Relaxed structures from a DFT study of HfF4 adsorbed on TiN(111), with a full layer of NH in the places of the next N

They can include metastable forms and reference structures, such as a clean host or a free molecule. Learned potentials proposed many of the starting structures, and made any amorphous part.

A slab (F4H12HfN48O12Ti48), relaxed in r2SCAN+rVV10 with the first 48 atoms held:
125
Lattice="10.3475 0 0 -5.1737 8.9612 0 0 0 31" pbc="T T F"
O 1.725 0 5
O 6.898 0 5
O -0.862 1.494 5
O 4.311 1.494 5
O 1.725 2.987 5
O 6.898 2.987 5
O -0.862 4.481 5
O 4.311 4.481 5
O -3.449 5.974 5
O 1.725 5.974 5
O -0.862 7.468 5
O 4.311 7.468 5
Ti 3.449 0 5.95
Ti 8.623 0 5.95
Ti 0.862 1.494 5.95
Ti 6.036 1.494 5.95
Ti -1.725 2.987 5.95
Ti 3.449 2.987 5.95
Ti 0.862 4.481 5.95
Ti 6.036 4.481 5.95
Ti -1.725 5.974 5.95
Ti 3.449 5.974 5.95
Ti -4.311 7.468 5.95
Ti 0.862 7.468 5.95
N 0 0 7.17
N 5.174 0 7.17
N 2.587 1.494 7.17
N 7.761 1.494 7.17
N 0 2.987 7.17
N 5.174 2.987 7.17
N -2.587 4.481 7.17
N 2.587 4.481 7.17
N 0 5.974 7.17
N 5.174 5.974 7.17
N -2.587 7.468 7.17
N 2.587 7.468 7.17
Ti 1.725 0 8.389
Ti 6.898 0 8.389
Ti -0.862 1.494 8.389
Ti 4.311 1.494 8.389
Ti 1.725 2.987 8.389
Ti 6.898 2.987 8.389
Ti -0.862 4.481 8.389
Ti 4.311 4.481 8.389
Ti -3.449 5.974 8.389
Ti 1.725 5.974 8.389
Ti -0.862 7.468 8.389
Ti 4.311 7.468 8.389
N 8.626 0.001 9.61
N 0.862 1.494 9.611
N 6.04 1.494 9.611
N -1.721 2.987 9.611
N 3.448 2.991 9.611
N 0.861 4.484 9.61
N 6.036 4.48 9.611
N -1.726 5.973 9.61
N 3.447 5.977 9.611
N 0.863 7.468 9.611
N 6.035 7.466 9.61
N -1.726 8.959 9.61
Ti 5.17 0.009 10.831
Ti 2.596 1.494 10.832
Ti 7.777 1.492 10.839
Ti 0.005 2.994 10.834
Ti 5.172 2.984 10.834
Ti 2.577 4.495 10.838
Ti 7.76 4.477 10.83
Ti -0.005 5.976 10.834
Ti 5.171 5.972 10.831
Ti -2.594 7.457 10.834
Ti 2.59 7.474 10.833
Ti -5.17 8.957 10.835
N 6.905 0.006 12.047
N 1.725 2.996 12.046
N 6.904 2.985 12.046
N 4.307 4.485 12.044
N -0.869 7.465 12.041
N -3.449 8.953 12.042
N -0.856 1.493 12.059
N 4.313 1.494 12.058
N -0.861 4.48 12.06
N 1.721 5.98 12.059
N 6.895 5.969 12.056
N 4.31 7.469 12.06
Ti 0.852 1.497 13.24
Ti 0.87 7.463 13.244
Ti 8.621 0.012 13.325
Ti 6.047 1.502 13.274
Ti -1.723 2.989 13.309
Ti 3.448 3.004 13.265
Ti 0.875 4.485 13.326
Ti 6.043 4.49 13.262
Ti -1.72 5.979 13.303
Ti 3.452 5.976 13.307
Ti -4.306 7.473 13.308
Ti -1.736 8.941 13.253
N 0.016 0.008 14.356
N 5.145 0.041 14.388
N 2.636 1.491 14.392
N 7.761 1.496 14.359
N 0.016 2.98 14.356
N 5.157 2.957 14.369
N 2.59 4.481 14.36
N 7.752 4.475 14.356
N -0.001 5.993 14.356
N 5.174 5.961 14.358
N -2.584 7.471 14.362
N 2.574 7.478 14.356
H 2.019 1.457 15.217
H 0.223 8.461 15.226
H 5.338 3.338 15.299
H 0.037 0.024 15.373
H 7.56 1.517 15.362
H 0 2.945 15.372
H 2.716 4.335 15.364
H 7.739 4.471 15.373
H 5.174 5.948 15.374
H -0.005 6.019 15.373
H 2.555 7.445 15.372
H -2.534 7.507 15.379
Hf 4.171 1.306 16.148
F 6.012 1.685 16.745
F 3.78 3.149 16.746
F 2.394 0.926 16.942
F -0.657 8.456 16.879

A slab (F4H12HfN48O12Ti48), relaxed in r2SCAN+rVV10 with the first 48 atoms held:
125
Lattice="10.3475 0 0 -5.1737 8.9612 0 0 0 31" pbc="T T F"
O 1.725 0 5
O 6.898 0 5
O -0.862 1.494 5
O 4.311 1.494 5
O 1.725 2.987 5
O 6.898 2.987 5
O -0.862 4.481 5
O 4.311 4.481 5
O -3.449 5.974 5
O 1.725 5.974 5
O -0.862 7.468 5
O 4.311 7.468 5
Ti 3.449 0 5.95
Ti 8.623 0 5.95
Ti 0.862 1.494 5.95
Ti 6.036 1.494 5.95
Ti -1.725 2.987 5.95
Ti 3.449 2.987 5.95
Ti 0.862 4.481 5.95
Ti 6.036 4.481 5.95
Ti -1.725 5.974 5.95
Ti 3.449 5.974 5.95
Ti -4.311 7.468 5.95
Ti 0.862 7.468 5.95
N 0 0 7.17
N 5.174 0 7.17
N 2.587 1.494 7.17
N 7.761 1.494 7.17
N 0 2.987 7.17
N 5.174 2.987 7.17
N -2.587 4.481 7.17
N 2.587 4.481 7.17
N 0 5.974 7.17
N 5.174 5.974 7.17
N -2.587 7.468 7.17
N 2.587 7.468 7.17
Ti 1.725 0 8.389
Ti 6.898 0 8.389
Ti -0.862 1.494 8.389
Ti 4.311 1.494 8.389
Ti 1.725 2.987 8.389
Ti 6.898 2.987 8.389
Ti -0.862 4.481 8.389
Ti 4.311 4.481 8.389
Ti -3.449 5.974 8.389
Ti 1.725 5.974 8.389
Ti -0.862 7.468 8.389
Ti 4.311 7.468 8.389
N 3.453 0.001 9.611
N 8.623 0.001 9.611
N 0.861 1.497 9.611
N 6.039 1.493 9.611
N -1.726 2.99 9.61
N 3.449 2.986 9.611
N 0.86 4.483 9.611
N 6.035 4.479 9.61
N -1.724 5.974 9.611
N 3.448 5.972 9.61
N 0.866 7.468 9.61
N 6.035 7.465 9.61
Ti 0.009 0.001 10.831
Ti 2.585 1.49 10.834
Ti 7.765 1.499 10.833
Ti -0.01 3.001 10.838
Ti 5.172 2.984 10.83
Ti 2.585 4.478 10.83
Ti 7.755 4.482 10.834
Ti 0.003 5.981 10.833
Ti 5.168 5.963 10.834
Ti -2.591 7.476 10.831
Ti 2.591 7.464 10.834
Ti 0.016 8.96 10.838
N -0.861 1.502 12.046
N 4.317 1.491 12.045
N 1.719 2.991 12.045
N 6.892 5.971 12.041
N -0.856 7.473 12.046
N 4.312 7.46 12.041
N 1.725 0.001 12.058
N 6.905 0 12.059
N 6.9 2.986 12.06
N -0.866 4.486 12.059
N 4.308 4.475 12.055
N 1.723 5.975 12.06
Ti 8.613 0.004 13.241
Ti -1.717 5.968 13.241
Ti 3.462 0.008 13.27
Ti 0.862 1.508 13.269
Ti 6.037 1.497 13.308
Ti -1.713 2.991 13.325
Ti 3.455 2.997 13.262
Ti 0.864 4.483 13.309
Ti 6.039 4.486 13.305
Ti 3.452 5.98 13.305
Ti 6.024 7.447 13.252
Ti 0.86 7.481 13.326
N 5.173 0.003 14.359
N 2.57 1.465 14.366
N 7.776 1.487 14.356
N 0.003 2.988 14.359
N 5.163 2.981 14.357
N -2.588 4.498 14.356
N 2.586 4.469 14.357
N -0.014 5.984 14.356
N 5.175 5.977 14.362
N -2.615 7.51 14.391
N 2.603 7.476 14.356
N -5.124 8.958 14.39
H -2.347 6.961 15.22
H 4.617 8.915 15.221
H 2.777 1.825 15.299
H 4.974 0.032 15.362
H 7.758 1.453 15.372
H 0.127 2.83 15.362
H 5.152 2.976 15.373
H -2.588 4.523 15.373
H 2.587 4.456 15.373
H -0.033 5.952 15.372
H 5.202 6.021 15.38
H 2.626 7.49 15.373
Hf -3.569 8.754 16.147
F 3.423 0.279 16.743
F 1.113 1.611 16.742
F -3.114 6.984 16.914
F 5.014 8.264 16.911

A slab (F4H12HfN48O12Ti48), relaxed in rev-vdW-DF2 with the first 48 atoms held:
125
Lattice="10.362 0 0 -5.181 8.9737 0 0 0 31.0434" pbc="T T F"
O 1.727 0 5.007
O 6.908 0 5.007
O -0.863 1.496 5.007
O 4.317 1.496 5.007
O 1.727 2.991 5.007
O 6.908 2.991 5.007
O -0.863 4.487 5.007
O 4.317 4.487 5.007
O -3.454 5.982 5.007
O 1.727 5.982 5.007
O -0.863 7.479 5.007
O 4.317 7.479 5.007
Ti 3.454 0 5.958
Ti 8.635 0 5.958
Ti 0.863 1.496 5.958
Ti 6.045 1.496 5.958
Ti -1.727 2.991 5.958
Ti 3.454 2.991 5.958
Ti 0.863 4.487 5.958
Ti 6.045 4.487 5.958
Ti -1.727 5.982 5.958
Ti 3.454 5.982 5.958
Ti -4.317 7.479 5.958
Ti 0.863 7.479 5.958
N 0 0 7.18
N 5.181 0 7.18
N 2.591 1.496 7.18
N 7.772 1.496 7.18
N 0 2.991 7.18
N 5.181 2.991 7.18
N -2.591 4.487 7.18
N 2.591 4.487 7.18
N 0 5.982 7.18
N 5.181 5.982 7.18
N -2.591 7.479 7.18
N 2.591 7.479 7.18
Ti 1.727 0 8.401
Ti 6.908 0 8.401
Ti -0.863 1.496 8.401
Ti 4.317 1.496 8.401
Ti 1.727 2.991 8.401
Ti 6.908 2.991 8.401
Ti -0.863 4.487 8.401
Ti 4.317 4.487 8.401
Ti -3.454 5.982 8.401
Ti 1.727 5.982 8.401
Ti -0.863 7.479 8.401
Ti 4.317 7.479 8.401
N 3.457 0.001 9.624
N 8.635 0.001 9.624
N 0.862 1.499 9.624
N 6.047 1.496 9.624
N -1.728 2.994 9.623
N 3.454 2.991 9.624
N 0.862 4.49 9.624
N 6.043 4.486 9.623
N -1.726 5.983 9.624
N 3.453 5.981 9.623
N 0.866 7.479 9.623
N 6.043 7.476 9.623
Ti 0.008 0.002 10.848
Ti 2.589 1.493 10.849
Ti 7.775 1.502 10.848
Ti 5.181 2.989 10.845
Ti 2.588 4.486 10.845
Ti 7.766 4.489 10.85
Ti 0.003 5.99 10.849
Ti 5.175 5.971 10.85
Ti -2.594 7.486 10.848
Ti 2.594 7.475 10.849
Ti 5.197 0 10.853
Ti -0.009 3.006 10.853
N 1.727 0.002 12.075
N 6.915 0 12.074
N -0.863 1.504 12.062
N 4.323 1.493 12.06
N 1.722 2.995 12.061
N 6.909 2.991 12.076
N -0.867 4.493 12.074
N 4.314 4.481 12.071
N 1.726 5.984 12.075
N 6.901 5.979 12.058
N -0.857 7.483 12.062
N 4.318 7.471 12.057
Ti 3.465 0.006 13.283
Ti 8.624 0.004 13.261
Ti 0.863 1.507 13.288
Ti 6.043 1.499 13.321
Ti -1.715 2.993 13.337
Ti 3.459 3.003 13.274
Ti 0.865 4.487 13.323
Ti 6.048 4.494 13.321
Ti -1.719 5.975 13.259
Ti 3.456 5.989 13.316
Ti 0.858 7.49 13.339
Ti 6.034 7.46 13.271
N 5.179 0.003 14.385
N 2.571 1.464 14.396
N 7.786 1.489 14.382
N 0.002 2.992 14.384
N 5.17 2.985 14.383
N -2.591 4.504 14.382
N 2.59 4.476 14.382
N -0.014 5.992 14.382
N 5.183 5.987 14.387
N -2.616 7.519 14.416
N 2.606 7.486 14.382
N -5.132 8.971 14.413
H 2.812 1.846 15.322
H -2.352 6.965 15.256
H 4.631 8.905 15.26
H 4.987 0.043 15.398
H 7.767 1.457 15.407
H 0.127 2.832 15.396
H 5.16 2.981 15.409
H -2.583 4.525 15.408
H 2.594 4.467 15.408
H -0.035 5.959 15.407
H 5.194 6.041 15.414
H 2.624 7.497 15.408
Hf -3.539 8.791 16.18
F 3.453 0.373 16.79
F 1.077 1.623 16.786
F 5.062 8.221 16.933
F -3.006 7.035 16.971

A slab (F4H12HfN48O12Ti48), relaxed in vdW-DF2 with the first 48 atoms held:
125
Lattice="10.6041 0 0 -5.3021 9.1834 0 0 0 31.7688" pbc="T T F"
O 1.768 0 5.124
O 7.069 0 5.124
O -0.883 1.531 5.124
O 4.418 1.531 5.124
O 1.768 3.061 5.124
O 7.069 3.061 5.124
O -0.883 4.592 5.124
O 4.418 4.592 5.124
O -3.535 6.122 5.124
O 1.768 6.122 5.124
O -0.883 7.653 5.124
O 4.418 7.653 5.124
Ti 3.534 0 6.098
Ti 8.837 0 6.098
Ti 0.883 1.531 6.098
Ti 6.186 1.531 6.098
Ti -1.768 3.061 6.098
Ti 3.534 3.061 6.098
Ti 0.883 4.592 6.098
Ti 6.186 4.592 6.098
Ti -1.768 6.122 6.098
Ti 3.534 6.122 6.098
Ti -4.418 7.653 6.098
Ti 0.883 7.653 6.098
N 0 0 7.348
N 5.302 0 7.348
N 2.651 1.531 7.348
N 7.953 1.531 7.348
N 0 3.061 7.348
N 5.302 3.061 7.348
N -2.651 4.592 7.348
N 2.651 4.592 7.348
N 0 6.122 7.348
N 5.302 6.122 7.348
N -2.651 7.653 7.348
N 2.651 7.653 7.348
Ti 1.768 0 8.597
Ti 7.069 0 8.597
Ti -0.883 1.531 8.597
Ti 4.418 1.531 8.597
Ti 1.768 3.061 8.597
Ti 7.069 3.061 8.597
Ti -0.883 4.592 8.597
Ti 4.418 4.592 8.597
Ti -3.535 6.122 8.597
Ti 1.768 6.122 8.597
Ti -0.883 7.653 8.597
Ti 4.418 7.653 8.597
N 3.539 0.001 9.849
N 8.838 0.001 9.849
N 0.882 1.535 9.849
N 6.189 1.529 9.849
N -1.768 3.065 9.846
N 3.534 3.06 9.847
N 0.881 4.593 9.849
N 6.184 4.59 9.846
N -1.767 6.123 9.849
N 3.534 6.12 9.846
N -4.418 7.653 9.846
N 0.887 7.654 9.846
Ti 0.012 0 11.099
Ti 2.65 1.528 11.106
Ti 7.96 1.541 11.099
Ti -0.015 3.076 11.113
Ti 5.299 3.057 11.093
Ti 2.649 4.587 11.092
Ti 7.946 4.591 11.102
Ti 0.006 6.134 11.099
Ti 5.299 6.116 11.102
Ti 2.654 7.647 11.102
Ti -2.657 7.663 11.099
Ti 0.021 9.178 11.113
N -0.88 1.537 12.344
N 4.425 1.531 12.34
N 1.764 3.067 12.34
N 4.418 4.59 12.341
N 7.06 6.124 12.337
N 4.425 7.645 12.337
N -0.88 7.659 12.344
N 1.767 -0.001 12.358
N 7.072 3.058 12.352
N -0.889 4.597 12.353
N 1.763 6.123 12.352
N 1.775 9.181 12.353
Ti -1.758 6.103 13.548
Ti 3.514 9.182 13.549
Ti 3.538 0.017 13.606
Ti 0.897 1.542 13.607
Ti 6.185 1.535 13.636
Ti 3.542 3.074 13.599
Ti 0.888 4.594 13.636
Ti 6.192 4.595 13.627
Ti 3.534 6.129 13.625
Ti 6.171 7.627 13.6
Ti -1.757 3.06 13.672
Ti 0.878 7.662 13.673
N 5.299 0.002 14.702
N 2.66 1.546 14.675
N 7.97 1.521 14.696
N 0.003 3.059 14.702
N 5.298 3.059 14.692
N -2.653 4.603 14.69
N 2.652 4.588 14.692
N -0.017 6.132 14.696
N 5.296 6.112 14.695
N 2.662 7.657 14.69
N -2.693 7.706 14.76
N -5.234 9.174 14.758
H 10.011 0.102 15.535
H -2.263 7.188 15.534
H 5.156 0.017 15.716
H 7.94 1.488 15.716
H 2.758 1.703 15.68
H 0.084 2.944 15.717
H 5.283 3.062 15.713
H 2.662 4.577 15.712
H -2.671 4.669 15.71
H -0.031 6.089 15.716
H 5.283 6.103 15.718
H 2.731 7.673 15.709
Hf -3.821 8.677 16.659
F 3.339 0.047 17.204
F 0.988 1.362 17.216
F -3.321 6.852 17.342
F 4.956 8.144 17.319
